Relaxed structures from a DFT study of these cases:
- Mo in place of one Ni atom 0.3 Å below the Ni/Si-terminated NiSi(111) surface; axes b < a < c
- Mo in place of one Ni atom 0.5 Å below the Ni/Si-terminated NiSi(111) surface; axes b < a < c
- Mo in place of one Ni atom 1.7 Å below the Ni/Si-terminated NiSi(111) surface; axes b < a < c
- Mo in place of one Ni atom 4.0 Å below the Ni/Si-terminated NiSi(111) surface; axes b < a < c

They can include metastable forms, forms that only their symmetry keeps from distorting, and reference structures, such as a clean host or a free molecule. Many lattices were held, and may come from another functional. Learned potentials proposed many of the starting structures, and made any amorphous part.

A slab (1 Mo, 35 Ni and 40 Si atoms), relaxed in rev-vdW-DF2 with the first 26 atoms held:
76
Lattice="10.154 0 0 -0.47 7.5943 0 0 0 24.3" pbc="T T F"
Si 8.977 0.833 5.5
Si 3.665 4.63 5.5
Ni 1.128 0.699 5.714
Ni 5.97 4.496 5.714
Si 5.958 2.223 5.849
Si 0.646 6.02 5.849
Si 3.379 1.497 5.925
Si 8.221 5.294 5.925
Ni 8.209 3.022 6.06
Ni 2.897 6.819 6.06
Si 0.36 2.887 6.274
Si 5.202 6.684 6.274
Ni 7.278 0.711 7.01
Ni 1.966 4.508 7.01
Ni 4.285 3.147 7.279
Ni 9.127 6.944 7.279
Si 1.049 0.97 8.015
Si 5.891 4.768 8.015
Ni 3.354 0.836 8.229
Ni 8.196 4.633 8.229
Si 5.605 1.635 8.44
Si 8.184 2.361 8.365
Si 0.293 5.432 8.44
Si 2.872 6.158 8.365
Ni 0.281 3.159 8.575
Ni 5.123 6.956 8.575
Si 2.585 3.023 8.771
Si 7.426 6.815 8.771
Ni 9.503 0.856 9.545
Ni 4.192 4.643 9.565
Ni 6.483 3.294 9.811
Ni 1.187 7.094 9.803
Si 3.243 1.143 10.521
Si 8.074 4.927 10.533
Ni 5.554 1 10.745
Ni 0.242 4.793 10.748
Si 7.809 1.778 10.934
Si 0.209 2.528 10.889
Si 5.065 6.319 10.889
Si 2.494 5.565 10.953
Ni 2.464 3.299 11.087
Ni 7.308 7.097 11.077
Si 9.627 6.971 11.299
Si 4.79 3.182 11.368
Ni 1.533 1.023 12.037
Ni 6.377 4.808 12.066
Ni 8.668 3.452 12.292
Ni 3.373 7.251 12.264
Si 5.437 1.27 13.064
Si 0.13 5.074 13.07
Ni 7.744 1.129 13.196
Ni 2.445 4.947 13.254
Si 2.42 2.685 13.405
Si 7.251 6.475 13.42
Si 9.975 1.95 13.476
Si 4.7 5.762 13.474
Ni 9.515 7.268 13.573
Ni 4.698 3.45 13.681
Si 1.672 7.123 13.783
Si 7.01 3.301 13.867
Ni 3.717 1.169 14.527
Ni 8.584 4.988 14.563
Ni 0.732 3.619 14.837
Ni 5.615 7.449 14.892
Si 7.759 1.291 15.609
Si 2.199 5.219 15.637
Ni 10.049 1.351 15.709
Ni 4.547 5.207 15.666
Si 9.373 6.721 15.939
Si 2.054 2.093 16.014
Ni 1.419 7.406 15.989
Si 4.22 3.015 16.112
Si 6.929 5.893 16.054
Si 9.07 3.349 16.242
Mo 6.636 3.494 16.237
Si 3.669 7.189 16.22

A slab (1 Mo, 35 Ni and 40 Si atoms), relaxed in rev-vdW-DF2 with the first 26 atoms held:
76
Lattice="10.154 0 0 -0.47 7.5943 0 0 0 24.3" pbc="T T F"
Si 8.977 0.833 5.5
Si 3.665 4.63 5.5
Ni 1.128 0.699 5.714
Ni 5.97 4.496 5.714
Si 5.958 2.223 5.849
Si 0.646 6.02 5.849
Si 3.379 1.497 5.925
Si 8.221 5.294 5.925
Ni 8.209 3.022 6.06
Ni 2.897 6.819 6.06
Si 0.36 2.887 6.274
Si 5.202 6.684 6.274
Ni 7.278 0.711 7.01
Ni 1.966 4.508 7.01
Ni 4.285 3.147 7.279
Ni 9.127 6.944 7.279
Si 1.049 0.97 8.015
Si 5.891 4.768 8.015
Ni 3.354 0.836 8.229
Ni 8.196 4.633 8.229
Si 5.605 1.635 8.44
Si 8.184 2.361 8.365
Si 0.293 5.432 8.44
Si 2.872 6.158 8.365
Ni 0.281 3.159 8.575
Ni 5.123 6.956 8.575
Si 2.589 3.024 8.772
Si 7.426 6.819 8.779
Ni 9.493 0.851 9.552
Ni 4.201 4.658 9.567
Ni 6.497 3.279 9.808
Ni 1.192 7.093 9.791
Si 3.258 1.14 10.517
Si 8.101 4.928 10.506
Ni 0.263 4.792 10.739
Ni 5.583 1.031 10.8
Si 0.226 2.518 10.866
Si 5.057 6.364 10.871
Si 7.806 1.767 11.04
Si 2.511 5.594 10.956
Ni 2.469 3.307 11.083
Ni 7.327 7.099 11.124
Si 4.778 3.165 11.338
Si 9.64 6.953 11.28
Ni 1.544 0.991 12.019
Ni 6.348 4.833 11.957
Ni 8.698 3.462 12.279
Ni 3.409 7.286 12.297
Si 0.174 5.073 13.051
Si 5.458 1.317 13.169
Ni 2.439 4.927 13.217
Si 10.017 1.897 13.394
Si 2.358 2.654 13.439
Si 4.664 5.714 13.44
Si 7.255 6.437 13.432
Ni 7.786 1.162 13.502
Ni 9.516 7.224 13.543
Ni 4.569 3.462 13.61
Si 6.962 3.548 13.725
Si 1.695 7.116 13.791
Ni 8.64 4.975 14.544
Ni 3.703 1.185 14.627
Ni 0.617 3.522 14.837
Ni 5.51 7.335 14.829
Ni 9.948 1.171 15.641
Mo 6.141 2.336 15.601
Si 2.183 5.112 15.603
Si 8.555 2.98 15.717
Ni 4.571 5.051 15.695
Si 6.814 5.548 15.903
Si 9.542 6.516 15.899
Si 1.884 2.022 16.044
Ni 1.482 7.341 16.004
Si 7.783 0.553 16.118
Si 3.72 7.136 16.304
Si 3.951 3.012 16.408

A slab (1 Mo, 35 Ni and 40 Si atoms), relaxed in rev-vdW-DF2 with the first 26 atoms held:
76
Lattice="10.154 0 0 -0.47 7.5943 0 0 0 24.3" pbc="T T F"
Si 8.977 0.833 5.5
Si 3.665 4.63 5.5
Ni 1.128 0.699 5.714
Ni 5.97 4.496 5.714
Si 5.958 2.223 5.849
Si 0.646 6.02 5.849
Si 3.379 1.497 5.925
Si 8.221 5.294 5.925
Ni 8.209 3.022 6.06
Ni 2.897 6.819 6.06
Si 0.36 2.887 6.274
Si 5.202 6.684 6.274
Ni 7.278 0.711 7.01
Ni 1.966 4.508 7.01
Ni 4.285 3.147 7.279
Ni 9.127 6.944 7.279
Si 1.049 0.97 8.015
Si 5.891 4.768 8.015
Ni 3.354 0.836 8.229
Ni 8.196 4.633 8.229
Si 5.605 1.635 8.44
Si 8.184 2.361 8.365
Si 0.293 5.432 8.44
Si 2.872 6.158 8.365
Ni 0.281 3.159 8.575
Ni 5.123 6.956 8.575
Si 2.588 3.026 8.769
Si 7.428 6.818 8.78
Ni 9.5 0.853 9.551
Ni 4.2 4.658 9.559
Ni 6.504 3.287 9.809
Ni 1.186 7.093 9.804
Si 3.24 1.144 10.524
Si 8.093 4.924 10.525
Ni 5.563 1.012 10.741
Ni 0.257 4.791 10.736
Si 0.22 2.514 10.9
Si 2.51 5.589 10.949
Si 5.063 6.344 10.879
Si 7.809 1.765 11.002
Ni 2.466 3.313 11.078
Ni 7.326 7.1 11.107
Si 4.782 3.171 11.313
Si 9.641 6.972 11.313
Ni 6.362 4.814 12.011
Ni 1.548 1.031 12.06
Ni 8.702 3.441 12.294
Ni 3.388 7.272 12.291
Si 0.137 5.059 13.045
Si 5.479 1.306 13.065
Ni 2.429 4.945 13.225
Ni 7.81 1.14 13.386
Si 2.417 2.694 13.414
Si 7.254 6.45 13.403
Si 10.018 1.931 13.523
Si 4.673 5.744 13.461
Ni 4.673 3.482 13.601
Ni 9.518 7.212 13.584
Si 6.977 3.327 13.779
Si 1.68 7.138 13.823
Ni 8.581 4.912 14.538
Ni 3.748 1.227 14.552
Ni 5.558 7.431 14.795
Ni 0.752 3.642 14.878
Si 2.348 5.187 15.601
Si 7.344 1.469 15.746
Ni 4.676 5.216 15.706
Si 9.738 6.34 15.84
Mo 9.861 1.193 15.867
Si 4.455 2.993 15.984
Ni 6.654 3.699 15.967
Si 6.971 5.999 15.957
Ni 1.594 7.394 16.05
Si 2.081 2.123 16.08
Si 3.803 7.229 16.25
Si 8.897 3.364 16.262

A slab (1 Mo, 35 Ni and 40 Si atoms), relaxed in rev-vdW-DF2 with the first 26 atoms held:
76
Lattice="10.154 0 0 -0.47 7.5943 0 0 0 24.3" pbc="T T F"
Si 8.977 0.833 5.5
Si 3.665 4.63 5.5
Ni 1.128 0.699 5.714
Ni 5.97 4.496 5.714
Si 5.958 2.223 5.849
Si 0.646 6.02 5.849
Si 3.379 1.497 5.925
Si 8.221 5.294 5.925
Ni 8.209 3.022 6.06
Ni 2.897 6.819 6.06
Si 0.36 2.887 6.274
Si 5.202 6.684 6.274
Ni 7.278 0.711 7.01
Ni 1.966 4.508 7.01
Ni 4.285 3.147 7.279
Ni 9.127 6.944 7.279
Si 1.049 0.97 8.015
Si 5.891 4.768 8.015
Ni 3.354 0.836 8.229
Ni 8.196 4.633 8.229
Si 5.605 1.635 8.44
Si 8.184 2.361 8.365
Si 0.293 5.432 8.44
Si 2.872 6.158 8.365
Ni 0.281 3.159 8.575
Ni 5.123 6.956 8.575
Si 2.586 3.02 8.751
Si 7.43 6.822 8.793
Ni 9.495 0.854 9.561
Ni 4.201 4.65 9.552
Ni 6.511 3.284 9.814
Ni 1.178 7.093 9.807
Si 3.253 1.128 10.513
Si 8.087 4.934 10.523
Ni 5.564 0.992 10.738
Ni 0.246 4.817 10.74
Si 0.214 2.538 10.888
Si 2.505 5.578 10.944
Si 5.081 6.319 10.875
Si 7.8 1.761 11.023
Ni 2.478 3.308 11.042
Ni 7.326 7.097 11.144
Si 4.791 3.158 11.307
Si 9.633 6.995 11.36
Ni 1.547 1.021 12.014
Ni 6.382 4.791 12.035
Ni 8.687 3.462 12.28
Ni 3.393 7.242 12.285
Si 0.07 5.143 13.041
Si 5.494 1.283 13.059
Ni 2.425 4.975 13.233
Si 2.432 2.702 13.333
Ni 7.802 1.141 13.418
Si 10.024 1.927 13.428
Si 4.667 5.676 13.415
Si 7.23 6.44 13.473
Ni 4.676 3.431 13.599
Ni 9.485 7.263 13.721
Si 7.011 3.317 13.843
Si 1.653 7.131 13.771
Ni 3.692 1.181 14.467
Ni 0.753 3.659 14.617
Ni 8.545 4.885 14.626
Ni 5.394 7.34 14.782
Si 2.04 5.248 15.662
Ni 4.389 5.173 15.667
Si 7.1 1.338 15.773
Mo 9.54 1.764 15.84
Si 1.964 2.126 15.929
Ni 1.125 7.504 15.89
Si 4.289 2.945 15.96
Ni 6.47 3.548 15.988
Si 6.709 5.815 15.951
Si 9.052 6.795 16.115
Si 3.449 7.214 16.184
Si -0.256 4.362 16.572

A slab (1 Mo, 35 Ni and 40 Si atoms), relaxed in rev-vdW-DF2 with the first 26 atoms held:
76
Lattice="10.154 0 0 -0.47 7.5943 0 0 0 24.3" pbc="T T F"
Si 8.977 0.833 5.5
Si 3.665 4.63 5.5
Ni 1.128 0.699 5.714
Ni 5.97 4.496 5.714
Si 5.958 2.223 5.849
Si 0.646 6.02 5.849
Si 3.379 1.497 5.925
Si 8.221 5.294 5.925
Ni 8.209 3.022 6.06
Ni 2.897 6.819 6.06
Si 0.36 2.887 6.274
Si 5.202 6.684 6.274
Ni 7.278 0.711 7.01
Ni 1.966 4.508 7.01
Ni 4.285 3.147 7.279
Ni 9.127 6.944 7.279
Si 1.049 0.97 8.015
Si 5.891 4.768 8.015
Ni 3.354 0.836 8.229
Ni 8.196 4.633 8.229
Si 5.605 1.635 8.44
Si 8.184 2.361 8.365
Si 0.293 5.432 8.44
Si 2.872 6.158 8.365
Ni 0.281 3.159 8.575
Ni 5.123 6.956 8.575
Si 2.583 3.014 8.764
Si 7.424 6.82 8.781
Ni 9.5 0.85 9.543
Ni 4.191 4.647 9.545
Ni 6.488 3.294 9.8
Ni 1.178 7.096 9.806
Si 3.24 1.135 10.536
Si 8.048 4.938 10.53
Ni 0.221 4.795 10.728
Ni 5.565 1.004 10.754
Si 7.816 1.77 10.931
Si 0.222 2.51 10.899
Si 2.485 5.567 10.932
Si 5.025 6.329 10.901
Ni 2.443 3.304 11.067
Ni 7.298 7.094 11.115
Si 4.766 3.177 11.304
Si 9.625 6.989 11.304
Ni 6.328 4.813 12.05
Ni 1.559 1.029 12.103
Ni 8.665 3.453 12.251
Ni 3.333 7.22 12.281
Si 0.075 5.081 13.033
Si 5.451 1.256 13.064
Ni 7.723 1.143 13.219
Ni 2.385 4.95 13.226
Si 2.385 2.734 13.418
Si 9.941 1.939 13.477
Si 7.191 6.453 13.45
Ni 4.666 3.49 13.585
Si 4.611 5.771 13.567
Ni 9.421 7.246 13.574
Si 6.981 3.327 13.795
Si 1.554 7.033 13.805
Ni 8.564 4.949 14.538
Mo 3.689 1.082 14.69
Ni 0.646 3.658 14.837
Ni 5.615 7.355 14.929
Si 7.501 1.417 15.634
Ni 9.845 1.319 15.696
Si 2.265 5.108 15.672
Ni 4.668 5.113 15.826
Si 1.838 2.068 15.874
Si 4.754 2.872 15.926
Ni 6.829 3.669 16.009
Si 9.325 6.666 15.989
Si 6.974 5.929 16.053
Ni 1.338 7.293 16.052
Si 9.029 3.369 16.271
Si 3.68 7.019 16.442

A slab (1 Mo, 35 Ni and 40 Si atoms), relaxed in rev-vdW-DF2 with the first 26 atoms held:
76
Lattice="10.154 0 0 -0.47 7.5943 0 0 0 24.3" pbc="T T F"
Si 8.977 0.833 5.5
Si 3.665 4.63 5.5
Ni 1.128 0.699 5.714
Ni 5.97 4.496 5.714
Si 5.958 2.223 5.849
Si 0.646 6.02 5.849
Si 3.379 1.497 5.925
Si 8.221 5.294 5.925
Ni 8.209 3.022 6.06
Ni 2.897 6.819 6.06
Si 0.36 2.887 6.274
Si 5.202 6.684 6.274
Ni 7.278 0.711 7.01
Ni 1.966 4.508 7.01
Ni 4.285 3.147 7.279
Ni 9.127 6.944 7.279
Si 1.049 0.97 8.015
Si 5.891 4.768 8.015
Ni 3.354 0.836 8.229
Ni 8.196 4.633 8.229
Si 5.605 1.635 8.44
Si 8.184 2.361 8.365
Si 0.293 5.432 8.44
Si 2.872 6.158 8.365
Ni 0.281 3.159 8.575
Ni 5.123 6.956 8.575
Si 2.589 3.013 8.742
Si 7.426 6.815 8.779
Ni 9.503 0.85 9.539
Ni 4.194 4.675 9.568
Ni 6.479 3.292 9.815
Ni 1.19 7.09 9.792
Si 3.268 1.111 10.533
Si 8.061 4.94 10.521
Ni 0.242 4.795 10.703
Ni 5.571 1.024 10.859
Si 7.821 1.782 10.93
Si 0.219 2.517 10.876
Si 5.052 6.342 10.924
Ni 2.46 3.317 11.008
Si 2.489 5.601 10.989
Ni 7.31 7.101 11.103
Si 4.773 3.204 11.348
Si 9.623 6.949 11.281
Ni 1.518 0.968 12.008
Ni 6.374 4.811 12.071
Ni 8.69 3.468 12.245
Ni 3.354 7.268 12.382
Si 0.212 5.038 13.012
Ni 7.694 1.159 13.196
Si 5.378 1.28 13.246
Si 2.484 2.687 13.19
Ni 2.506 4.991 13.284
Si 9.956 1.92 13.419
Si 7.266 6.475 13.448
Si 4.768 5.785 13.525
Ni 9.498 7.238 13.554
Ni 4.711 3.524 13.666
Si 7.061 3.366 13.843
Si 1.616 7.087 13.91
Ni 8.697 4.984 14.5
Ni 0.905 3.492 14.646
Mo 3.544 1.36 14.942
Ni 5.689 7.401 14.953
Si 3.022 3.93 15.519
Ni -0.064 1.347 15.633
Si 7.757 1.429 15.582
Ni 5.015 5.081 15.838
Ni 1.282 5.562 15.765
Si 3.437 6.642 15.932
Si 5.19 2.765 16.041
Si 9.391 6.718 15.97
Ni 7.197 3.667 16.081
Si 7.14 5.957 16.117
Si 9.45 3.491 16.235
Si 1.81 0.212 16.418

A slab (1 Mo, 35 Ni and 40 Si atoms), relaxed in rev-vdW-DF2 with the first 26 atoms held:
76
Lattice="10.154 0 0 -0.47 7.5943 0 0 0 24.3" pbc="T T F"
Si 8.977 0.833 5.5
Si 3.665 4.63 5.5
Ni 1.128 0.699 5.714
Ni 5.97 4.496 5.714
Si 5.958 2.223 5.849
Si 0.646 6.02 5.849
Si 3.379 1.497 5.925
Si 8.221 5.294 5.925
Ni 8.209 3.022 6.06
Ni 2.897 6.819 6.06
Si 0.36 2.887 6.274
Si 5.202 6.684 6.274
Ni 7.278 0.711 7.01
Ni 1.966 4.508 7.01
Ni 4.285 3.147 7.279
Ni 9.127 6.944 7.279
Si 1.049 0.97 8.015
Si 5.891 4.768 8.015
Ni 3.354 0.836 8.229
Ni 8.196 4.633 8.229
Si 5.605 1.635 8.44
Si 8.184 2.361 8.365
Si 0.293 5.432 8.44
Si 2.872 6.158 8.365
Ni 0.281 3.159 8.575
Ni 5.123 6.956 8.575
Si 2.585 3.028 8.767
Si 7.422 6.822 8.763
Ni 9.504 0.853 9.54
Ni 4.192 4.649 9.562
Ni 6.51 3.283 9.845
Ni 1.169 7.085 9.807
Si 3.225 1.132 10.515
Si 8.047 4.971 10.476
Ni 5.545 1.009 10.743
Ni 0.251 4.861 10.747
Si 0.175 2.545 10.921
Si 5.01 6.35 10.883
Si 7.822 1.763 10.986
Si 2.485 5.571 10.967
Ni 2.439 3.298 11.077
Ni 7.281 7.106 11.067
Si 4.75 3.153 11.327
Si 9.596 6.996 11.322
Ni 1.531 0.997 12.028
Ni 6.258 4.824 11.998
Ni 3.35 7.272 12.279
Mo 8.633 3.613 12.457
Si 5.387 1.269 13.076
Si 0.213 5.182 13.141
Ni 7.681 1.09 13.309
Ni 2.468 4.938 13.29
Si 2.354 2.658 13.408
Si 7.278 6.378 13.384
Si 9.989 1.867 13.483
Si 4.668 5.735 13.45
Ni 4.572 3.434 13.632
Ni 9.505 7.253 13.631
Si 1.682 7.14 13.812
Si 6.809 3.285 13.936
Ni 3.698 1.172 14.588
Ni 0.617 3.606 14.797
Ni 8.583 5.071 14.794
Ni 5.539 7.386 14.831
Si 7.541 1.312 15.689
Ni 4.547 5.135 15.674
Si 2.15 5.186 15.662
Ni 9.923 1.372 15.78
Si 2.008 2.151 16.001
Si 4.43 2.9 16.021
Si 6.773 5.878 15.996
Si 9.441 6.761 16.01
Ni 1.434 7.452 16.01
Ni 6.635 3.576 16.122
Si 8.924 3.334 16.273
Si 3.681 7.161 16.268
